Relaxed surfaces of IrCu (R-3m)

Miller indices refer to the conventional cell with roughly a = 2.7 Å, c = 25.3 Å. A slab's termination, or an adsorbate's site, needn't be the most stable one. Unless it was free, the lattice is the bulk crystal's, which may come from another functional.

A (0001) slab (2 Cu and 2 Ir atoms), relaxed in RPBE:
4
Lattice="2.7119 0 0 -1.356 2.3486 0 0 0 20.9089" pbc="T T F"
Cu 0 0 7.194
Ir 0 1.566 9.351
Ir 1.356 0.783 11.558
Cu 0 0 13.715

A (0001) slab with H added as an adsorbate (8 Cu, 1 H and 8 Ir atoms), relaxed in RPBE with the first 8 atoms held:
17
Lattice="5.4239 0 0 -2.7119 4.6972 0 0 0 20.9089" pbc="T T F"
Cu 0 0 5.944
Cu 2.712 0 5.944
Cu -1.356 2.349 5.944
Cu 1.356 2.349 5.944
Ir 0 1.566 8.101
Ir 2.712 1.566 8.101
Ir -1.356 3.914 8.101
Ir 1.356 3.914 8.101
Ir 1.355 0.783 10.282
Ir 4.069 0.783 10.282
Ir 0 3.13 10.282
Ir 2.712 3.131 10.432
Cu 2.712 0 12.42
Cu 0 0.048 12.51
Cu -1.314 2.324 12.51
Cu 1.314 2.324 12.51
H 0 1.566 13.434

A (0001) slab with H added as an adsorbate (8 Cu, 1 H and 8 Ir atoms), relaxed in RPBE with the first 8 atoms held:
17
Lattice="5.4239 0 0 -2.7119 4.6972 0 0 0 20.9089" pbc="T T F"
Cu 0 0 5.944
Cu 2.712 0 5.944
Cu -1.356 2.349 5.944
Cu 1.356 2.349 5.944
Ir 0 1.566 8.101
Ir 2.712 1.566 8.101
Ir -1.356 3.914 8.101
Ir 1.356 3.914 8.101
Ir 4.068 0.783 10.24
Ir 1.356 0.776 10.341
Ir -0.006 3.135 10.341
Ir 2.718 3.135 10.341
Cu 2.761 0.029 12.492
Cu 5.374 0.029 12.492
Cu 1.356 2.349 12.463
Cu 4.068 2.291 12.492
H 4.068 0.783 13.438

A (0001) slab with H added as an adsorbate (8 Cu, 1 H and 8 Ir atoms), relaxed in RPBE with the first 8 atoms held:
17
Lattice="5.4239 0 0 -2.7119 4.6972 0 0 0 20.9089" pbc="T T F"
Cu 0 0 5.944
Cu 2.712 0 5.944
Cu -1.356 2.349 5.944
Cu 1.356 2.349 5.944
Ir 0 1.566 8.101
Ir 2.712 1.566 8.101
Ir -1.356 3.914 8.101
Ir 1.356 3.914 8.101
Ir 1.35 0.78 10.303
Ir 4.074 0.78 10.303
Ir 0 3.131 10.326
Ir 2.712 3.138 10.303
Cu 0 0 12.514
Cu 2.712 0.01 12.457
Cu 1.364 2.344 12.457
Cu 4.06 2.344 12.457
H 0 0 14.032

A (0001) slab with CO added as an adsorbate (1 C, 8 Cu, 8 Ir and 1 O atoms), relaxed in RPBE with the first 8 atoms held:
18
Lattice="5.4239 0 0 -2.7119 4.6972 0 0 0 20.9089" pbc="T T F"
Cu 0 0 5.944
Cu 2.712 0 5.944
Cu -1.356 2.349 5.944
Cu 1.356 2.349 5.944
Ir 0 1.566 8.101
Ir 2.712 1.566 8.101
Ir -1.356 3.914 8.101
Ir 1.356 3.914 8.101
Ir 1.356 0.783 10.314
Ir 4.068 0.79 10.31
Ir -0.006 3.128 10.311
Ir 2.718 3.128 10.309
Cu 1.356 2.35 12.437
Cu 0.002 4.696 12.438
Cu 2.711 4.696 12.437
Cu -1.355 2.348 12.544
C 4.038 2.35 14.389
O 4.018 2.351 15.544

A (0001) slab with CO added as an adsorbate (1 C, 8 Cu, 8 Ir and 1 O atoms), relaxed in RPBE with the first 8 atoms held:
18
Lattice="5.4239 0 0 -2.7119 4.6972 0 0 0 20.9089" pbc="T T F"
Cu 0 0 5.944
Cu 2.712 0 5.944
Cu -1.356 2.349 5.944
Cu 1.356 2.349 5.944
Ir 0 1.566 8.101
Ir 2.712 1.566 8.101
Ir -1.356 3.914 8.101
Ir 1.356 3.914 8.101
Ir 1.355 0.781 10.29
Ir -0.002 3.131 10.29
Ir 2.712 3.131 10.289
Ir 4.067 0.782 10.402
Cu 1.355 2.348 12.419
Cu -1.358 2.381 12.521
Cu -2.685 4.679 12.521
Cu -0.031 4.679 12.522
C -1.361 3.914 13.908
O -1.361 3.913 15.089

A (0001) slab with CO added as an adsorbate (1 C, 8 Cu, 8 Ir and 1 O atoms), relaxed in RPBE with the first 8 atoms held:
18
Lattice="5.4239 0 0 -2.7119 4.6972 0 0 0 20.9089" pbc="T T F"
Cu 0 0 5.944
Cu 2.712 0 5.944
Cu -1.356 2.349 5.944
Cu 1.356 2.349 5.944
Ir 0 1.566 8.101
Ir 2.712 1.566 8.101
Ir -1.356 3.914 8.101
Ir 1.356 3.914 8.101
Ir 1.356 0.783 10.243
Ir 4.068 0.779 10.342
Ir 0.003 3.133 10.342
Ir 2.709 3.133 10.342
Cu 0.032 0.019 12.508
Cu 2.682 0.018 12.508
Cu -1.356 2.349 12.459
Cu 1.356 2.314 12.508
C 1.355 0.782 13.919
O 1.357 0.782 15.098
